Relaxed surfaces of FeCu2S3 (Imm2)

Miller indices refer to the conventional cell with roughly a = 11.1 Å, b = 3.7 Å, c = 5.2 Å. A slab's termination, or an adsorbate's site, needn't be the most stable one. Unless it was free, the lattice is the bulk crystal's, which may come from another functional.

A (100) slab (8 Cu, 4 Fe and 12 S atoms), relaxed in r2SCAN:
24
Lattice="6.4518 0 0 -2.26 6.001 0 0 0 23.3932" pbc="T T F"
S 3.173 2.244 6.969
S -1.183 5.244 6.969
Cu 2.951 0.163 7.625
Cu 5.047 3.164 7.625
Fe 2.216 2.934 8.861
Fe -2.14 5.935 8.861
S 0.068 2.192 8.973
S 2.164 5.193 8.973
S 3.226 2.229 10.765
Cu -1.09 2.978 10.812
S -1.13 5.229 10.765
Cu 1.006 5.978 10.812
S 0 2.229 12.628
Cu 2.136 2.978 12.581
S 2.096 5.229 12.628
Cu -2.22 5.978 12.581
S 3.294 2.192 14.42
S -1.062 5.193 14.42
Fe -1.01 2.934 14.533
Fe 1.086 5.935 14.533
Cu 6.177 0.163 15.768
Cu 1.821 3.164 15.768
S -0.053 2.244 16.425
S 2.043 5.244 16.425

A (100) slab with CO2H added as an adsorbate (1 C, 8 Cu, 4 Fe, 1 H, 2 O and 12 S atoms, net moment 0.2 μB), relaxed in r2SCAN with the first 12 atoms held:
28
Lattice="-2.26 6.001 0 -6.4518 0 0 0 0 23.3932" pbc="T T F"
S -3.279 2.244 5.719
S -7.634 5.244 5.719
Cu -3.501 0.163 6.375
Cu -1.405 3.164 6.375
Fe -4.236 2.934 7.611
Fe -8.592 5.935 7.611
S -6.384 2.192 7.723
S -4.288 5.193 7.723
S -3.226 2.229 9.515
S -7.582 5.229 9.515
Cu -7.541 2.978 9.562
Cu -5.445 5.978 9.562
Cu -4.295 2.996 11.336
Cu -8.681 5.952 11.343
S -6.415 2.211 11.354
S -4.371 5.242 11.408
S -3.132 2.198 13.175
Fe -7.465 2.958 13.166
S -7.539 5.212 13.234
Fe -5.381 5.933 13.318
Cu -0.33 0.072 14.614
Cu -4.391 3.296 14.604
S -6.292 2.199 15.085
S -4.518 5.356 15.313
C -7.459 2.999 16.309
O -2.073 2.518 16.538
H -6.142 4.393 16.484
O -7.01 4.112 16.851

A (100) slab with CO2H added as an adsorbate (1 C, 8 Cu, 4 Fe, 1 H, 2 O and 12 S atoms, net moment 0.1 μB), relaxed in r2SCAN with the first 12 atoms held:
28
Lattice="-2.26 6.001 0 -6.4518 0 0 0 0 23.3932" pbc="T T F"
S -3.279 2.244 5.719
S -7.634 5.244 5.719
Cu -3.501 0.163 6.375
Cu -1.405 3.164 6.375
Fe -4.236 2.934 7.611
Fe -8.592 5.935 7.611
S -6.384 2.192 7.723
S -4.288 5.193 7.723
S -3.226 2.229 9.515
S -7.582 5.229 9.515
Cu -7.541 2.978 9.562
Cu -5.445 5.978 9.562
Cu -4.306 2.997 11.329
Cu -8.685 5.955 11.336
S -6.424 2.209 11.362
S -4.372 5.244 11.417
S -3.141 2.198 13.168
Fe -7.47 2.934 13.188
S -7.507 5.18 13.179
Fe -5.364 5.934 13.34
Cu -4.299 3.415 14.596
Cu -2.62 5.855 14.578
S -6.168 2.061 14.991
S -4.589 5.418 15.391
O -1.694 3.318 16.289
C -7.111 2.713 16.378
O -6.497 2.427 17.534
H -7.048 2.812 18.234

A (100) slab with CO2H added as an adsorbate (1 C, 8 Cu, 4 Fe, 1 H, 2 O and 12 S atoms, net moment 0.4 μB), relaxed in r2SCAN with the first 12 atoms held:
28
Lattice="-2.26 6.001 0 -6.4518 0 0 0 0 23.3932" pbc="T T F"
S -3.279 2.244 5.719
S -7.634 5.244 5.719
Cu -3.501 0.163 6.375
Cu -1.405 3.164 6.375
Fe -4.236 2.934 7.611
Fe -8.592 5.935 7.611
S -6.384 2.192 7.723
S -4.288 5.193 7.723
S -3.226 2.229 9.515
S -7.582 5.229 9.515
Cu -7.541 2.978 9.562
Cu -5.445 5.978 9.562
S -6.426 2.218 11.349
Cu -4.323 3.017 11.304
Cu -2.262 5.977 11.296
S -4.395 5.259 11.485
S -3.109 2.229 13.096
S -7.536 5.156 13.094
Fe -7.411 2.907 13.248
Fe -3.214 0.006 13.328
Cu -4.483 2.991 14.646
Cu -6.475 0.155 14.66
S -6.491 2.286 15.183
O -3.284 0.05 15.378
S -3.393 4.579 15.844
C -4.791 5.54 16.223
O -5.043 5.715 17.512
H -3.585 0.257 17.58

A (100) slab with CO2H added as an adsorbate (1 C, 8 Cu, 4 Fe, 1 H, 2 O and 12 S atoms, net moment 0.6 μB), relaxed in r2SCAN with the first 12 atoms held:
28
Lattice="-2.26 6.001 0 -6.4518 0 0 0 0 23.3932" pbc="T T F"
S -3.279 2.244 5.719
S -7.634 5.244 5.719
Cu -3.501 0.163 6.375
Cu -1.405 3.164 6.375
Fe -4.236 2.934 7.611
Fe -8.592 5.935 7.611
S -6.384 2.192 7.723
S -4.288 5.193 7.723
S -3.226 2.229 9.515
S -7.582 5.229 9.515
Cu -7.541 2.978 9.562
Cu -5.445 5.978 9.562
Cu -4.308 2.991 11.323
Cu -8.658 6 11.326
S -6.448 2.243 11.379
S -4.343 5.24 11.37
S -3.23 2.212 13.193
Fe -7.56 3.01 13.166
S -7.541 5.255 13.188
Fe -5.371 5.954 13.231
S -4.234 5.169 14.946
S -6.626 2.367 14.995
Cu -6.416 0.138 15.057
Cu -4.454 2.958 15.053
O -3.827 1.805 16.485
O -7.374 5.944 16.474
C -4.203 0.688 16.913
H -3.663 0.306 17.793
